Relaxed crystal structures

Ti16Sn3WO40 (P1), relaxed in r2SCAN:
{"group": "P1", "cell": {"a": 7.219, "b": 12.911, "c": 7.201, "alpha": 99.86, "beta": 80.12, "gamma": 99.98}, "sites": [["Ti", "1a", 0, 0, 0], ["Ti", "1a", 0.0085, -0.0067, 0.5019], ["Ti", "1a", 0.8919, 0.3959, 0.9138], ["Ti", "1a", 0.5839, 0.5954, 0.6029], ["Ti", "1a", 0.0812, 0.5958, 0.625], ["Ti", "1a", 0.3913, 0.4008, 0.9075], ["Ti", "1a", 0.1961, 0.1991, 0.7132], ["Ti", "1a", 0.2972, 0.7988, 0.807], ["Ti", "1a", 0.5076, 0.0002, 0.5195], ["Ti", "1a", 0.4944, -0.0051, 0.021], ["Ti", "1a", 0.4076, 0.4003, 0.4118], ["Ti", "1a", 0.0811, 0.5933, 0.1066], ["Ti", "1a", 0.5821, 0.5956, 0.1142], ["Ti", "1a", 0.9105, 0.4006, 0.4056], ["Ti", "1a", 0.6977, 0.1974, 0.2146], ["Ti", "1a", 0.7965, 0.7982, 0.3116], ["W", "1a", 0.6951, 0.1971, 0.7131], ["Sn", "1a", 0.7936, 0.7957, 0.8138], ["Sn", "1a", 0.1983, 0.1978, 0.2128], ["Sn", "1a", 0.2959, 0.7948, 0.3133], ["O", "1a", 0.1484, 0.458, 0.9723], ["O", "1a", 0.3387, 0.5343, 0.5524], ["O", "1a", 0.3478, 0.6498, 0.1688], ["O", "1a", 0.1393, 0.3415, 0.3583], ["O", "1a", 0.9525, 0.2572, 0.7755], ["O", "1a", 0.5291, 0.7315, 0.7472], ["O", "1a", 0.7595, 0.0579, 0.5756], ["O", "1a", 0.7414, 0.9421, 0.9577], ["O", "1a", 0.0603, 0.8603, 0.8781], ["O", "1a", 0.4376, 0.1369, 0.653], ["O", "1a", 0.0591, 0.0583, 0.7699], ["O", "1a", 0.4407, 0.9353, 0.7566], ["O", "1a", 0.1505, 0.6572, 0.8699], ["O", "1a", 0.334, 0.3363, 0.6568], ["O", "1a", 0.954, 0.4556, 0.6688], ["O", "1a", 0.5334, 0.5354, 0.8582], ["O", "1a", 0.2587, 0.2602, 0.9637], ["O", "1a", 0.2276, 0.7333, 0.5637], ["O", "1a", 0.3644, 0.8577, 0.0628], ["O", "1a", 0.1338, 0.1351, 0.4619], ["O", "1a", 0.6502, 0.4577, 0.4737], ["O", "1a", 0.8364, 0.5332, 0.0526], ["O", "1a", 0.8486, 0.6503, 0.6702], ["O", "1a", 0.6372, 0.3366, 0.8506], ["O", "1a", 0.4624, 0.2619, 0.2797], ["O", "1a", 0.0306, 0.7311, 0.2468], ["O", "1a", 0.2546, 0.0527, 0.0684], ["O", "1a", 0.2446, 0.9406, 0.457], ["O", "1a", 0.5607, 0.861, 0.3781], ["O", "1a", 0.9324, 0.1323, 0.1489], ["O", "1a", 0.5556, 0.06, 0.2695], ["O", "1a", 0.9394, 0.934, 0.2584], ["O", "1a", 0.651, 0.6571, 0.3703], ["O", "1a", 0.8378, 0.3343, 0.1574], ["O", "1a", 0.4556, 0.4562, 0.1678], ["O", "1a", 0.0321, 0.535, 0.3582], ["O", "1a", 0.7581, 0.2548, 0.4739], ["O", "1a", 0.7274, 0.7336, 0.0631], ["O", "1a", 0.8631, 0.8575, 0.5638], ["O", "1a", 0.6328, 0.1393, 0.9535]]}

Ti4SnO10 (P1), no spin, relaxed in r2SCAN:
{"group": "P1", "cell": {"a": 4.643, "b": 5.528, "c": 12.888, "alpha": 101.91, "beta": 90.01, "gamma": 89.91}, "sites": [["Ti", "1a", 0.018, 0.015, 0.004], ["Ti", "1a", 0.5088, 0.5107, 0.9981], ["Ti", "1a", 0.016, 0.5859, 0.4038], ["Ti", "1a", 0.9975, 0.4193, 0.5994], ["Ti", "1a", 0.4852, 0.9124, 0.5987], ["Ti", "1a", 0.5214, 0.0896, 0.3994], ["Ti", "1a", 0.504, 0.2955, 0.2018], ["Ti", "1a", 0.4966, 0.698, 0.7996], ["Sn", "1a", 0.0023, 0.7938, 0.2005], ["Sn", "1a", 0.9946, 0.1965, 0.7987], ["O", "1a", 0.1939, 0.3419, 0.4624], ["O", "1a", 0.8034, 0.6504, 0.537], ["O", "1a", 0.1938, 0.1407, 0.6538], ["O", "1a", 0.8023, 0.8509, 0.3453], ["O", "1a", 0.1984, 0.5279, 0.2649], ["O", "1a", 0.7971, 0.4626, 0.7343], ["O", "1a", 0.1976, 0.7397, 0.0551], ["O", "1a", 0.7979, 0.2516, 0.9444], ["O", "1a", 0.1965, 0.9321, 0.8637], ["O", "1a", 0.7992, 0.0592, 0.1358], ["O", "1a", 0.2992, 0.2429, 0.0631], ["O", "1a", 0.6935, 0.7458, 0.9365], ["O", "1a", 0.2957, 0.6446, 0.6608], ["O", "1a", 0.6991, 0.3463, 0.3384], ["O", "1a", 0.3053, 0.8385, 0.46], ["O", "1a", 0.6896, 0.1513, 0.5391], ["O", "1a", 0.3168, 0.0409, 0.2626], ["O", "1a", 0.6797, 0.9506, 0.7365], ["O", "1a", 0.3145, 0.44, 0.8599], ["O", "1a", 0.6815, 0.5518, 0.1392]]}
